Relaxed point defects in Sc6Al17Ca43 (P1)

Each is one defect in a periodic cell, named by the atoms that it adds and removes. Nearby atoms may have rearranged, and its site needn't be the most stable one. Unless it was free, the lattice is the bulk crystal's, which may come from another functional.

One interstitial N atom (Al34Ca86NSc12, net moment 3.9 μB), relaxed in r2SCAN with the lattice free:
133
Lattice="9.4561 -0.002 -0.0294 -0.1473 -16.2639 0.0385 -0.3805 -15.5291 -26.6897" pbc="T T T"
Al 4.295 -29.113 -26.57
Al -0.435 -26.234 -26.558
Al 4.352 -23.603 -26.596
Al 4.384 -18.124 -26.622
Al -0.314 -21.023 -26.544
Al -0.362 -15.464 -26.542
Ca 6.146 -20.892 -25.413
Ca 6.006 -15.662 -25.355
Ca 1.323 -29.057 -25.314
Ca 1.293 -23.817 -25.301
Ca 7.239 -28.58 -24.96
Ca 2.676 -20.495 -24.943
Ca 3.98 -26.361 -24.773
Ca 8.662 -18.319 -24.75
Ca 2.236 -16.295 -24.7
Ca 6.965 -24.271 -24.631
Ca -0.093 -26.342 -23.201
Ca 4.725 -18.162 -23.207
Sc 8.884 -15.174 -23.206
Ca 4.244 -29.577 -23.132
Ca -0.262 -21.405 -23.112
Sc 4.185 -23.312 -22.905
Al 6.095 -26.376 -22.305
Al 1.538 -18.465 -22.338
Sc 6.02 -21.016 -22.136
Al 6.321 -15.468 -21.967
Sc 1.126 -13.078 -22.013
Al 1.522 -23.697 -21.946
Sc 7.679 -12.586 -21.287
Ca 3.053 -26.653 -21.168
Sc 3.078 -20.878 -21.197
Ca 7.976 -18.346 -21.213
Sc 2.171 -15.734 -21.145
Sc 6.629 -23.713 -20.986
N 4.828 -22.361 -21
Sc 8.574 -15.239 -20.001
Ca 0.009 -25.673 -19.784
Sc 3.512 -23.587 -19.779
Ca 4.917 -17.581 -19.784
Ca 4.612 -13.593 -19.608
Ca -0.254 -21.65 -19.539
Sc 5.612 -21.216 -19.228
Ca 1.374 -18.36 -19.154
Ca 5.923 -26.457 -19.129
Sc 1.106 -12.872 -19.122
Al 7.332 -23.833 -18.058
Al 2.682 -15.697 -18.094
Al 7.717 -13.045 -18.111
Al 2.891 -21.229 -18.017
Al 2.638 -26.594 -17.861
Al 7.499 -18.575 -17.905
Ca -0.232 -15.932 -16.699
Ca 4.459 -24.06 -16.593
Ca 4.337 -18.71 -16.574
Ca 9.096 -10.531 -16.601
Ca 0.872 -23.4 -16.5
Ca 5.658 -15.254 -16.546
Ca 6.942 -21.323 -16.128
Ca 0.672 -19.55 -16.065
Ca 2.244 -13.198 -16.091
Ca 5.43 -11.472 -16.135
Ca 7.964 -13.197 -14.461
Ca 7.436 -24.377 -14.382
Ca 3.16 -21.336 -14.408
Ca 7.3 -18.299 -14.43
Ca 2.772 -16.266 -14.424
Ca 2.643 -10.157 -14.422
Al 9.122 -21.373 -13.695
Al 4.45 -13.24 -13.702
Al 9.187 -15.919 -13.501
Al 4.38 -24.049 -13.404
Al 4.39 -18.657 -13.198
Al 9.196 -10.523 -13.228
Ca 6.091 -15.608 -12.542
Ca 5.734 -10.559 -12.498
Ca 1.439 -7.475 -12.516
Ca 6.228 -21.671 -12.44
Ca 0.927 -18.684 -12.445
Ca 1.571 -13.553 -12.434
Ca 8.177 -12.403 -10.777
Ca 3.368 -20.554 -10.748
Ca 6.473 -18.644 -10.715
Ca 1.844 -10.514 -10.726
Ca 3.201 -16.582 -10.47
Ca 7.999 -8.455 -10.501
Ca -0.246 -21.293 -10.25
Ca 9.032 -15.99 -10.317
Ca 4.569 -13.165 -10.288
Ca 4.39 -7.862 -10.292
Al 6.032 -21.45 -8.92
Al 1.311 -18.798 -8.921
Al 6.098 -15.962 -8.938
Al 1.381 -13.32 -8.931
Al 6.109 -10.667 -8.944
Al 1.442 -7.831 -8.942
Ca 7.828 -18.784 -7.583
Ca 7.654 -13.471 -7.592
Ca 3.167 -10.654 -7.582
Ca 2.989 -5.333 -7.597
Ca 4.203 -18.174 -7.382
Ca 9.004 -10.045 -7.416
Ca 0.912 -16.117 -7.125
Ca 4.038 -14.223 -7.091
Ca 5.71 -7.986 -7.139
Ca 8.839 -6.095 -7.12
Ca 6.492 -16.087 -5.419
Ca 1.182 -13.097 -5.376
Ca 6.108 -11.035 -5.367
Ca 1.84 -7.955 -5.425
Ca 5.982 -4.951 -5.428
Ca 1.31 -19.156 -5.322
Al 3.012 -16.106 -4.656
Al 7.816 -7.976 -4.682
Al 7.688 -18.832 -4.414
Al 3.034 -10.694 -4.413
Al 7.725 -13.422 -4.196
Al 3.07 -5.291 -4.205
Ca -0.044 -10.371 -3.463
Ca 4.759 -2.227 -3.483
Ca 0.118 -16.456 -3.395
Ca 4.238 -13.443 -3.403
Ca 4.929 -8.338 -3.425
Ca 9.053 -5.315 -3.437
Ca 6.686 -15.307 -1.78
Ca 2.055 -7.199 -1.783
Ca 5.147 -5.279 -1.77
Ca 0.309 -13.407 -1.688
Ca 6.534 -11.358 -1.369
Ca 1.903 -3.275 -1.349
Ca 7.734 -2.613 -1.284
Ca 3.088 -16.07 -1.221
Ca 2.907 -10.781 -1.237
Ca 7.921 -7.955 -1.249
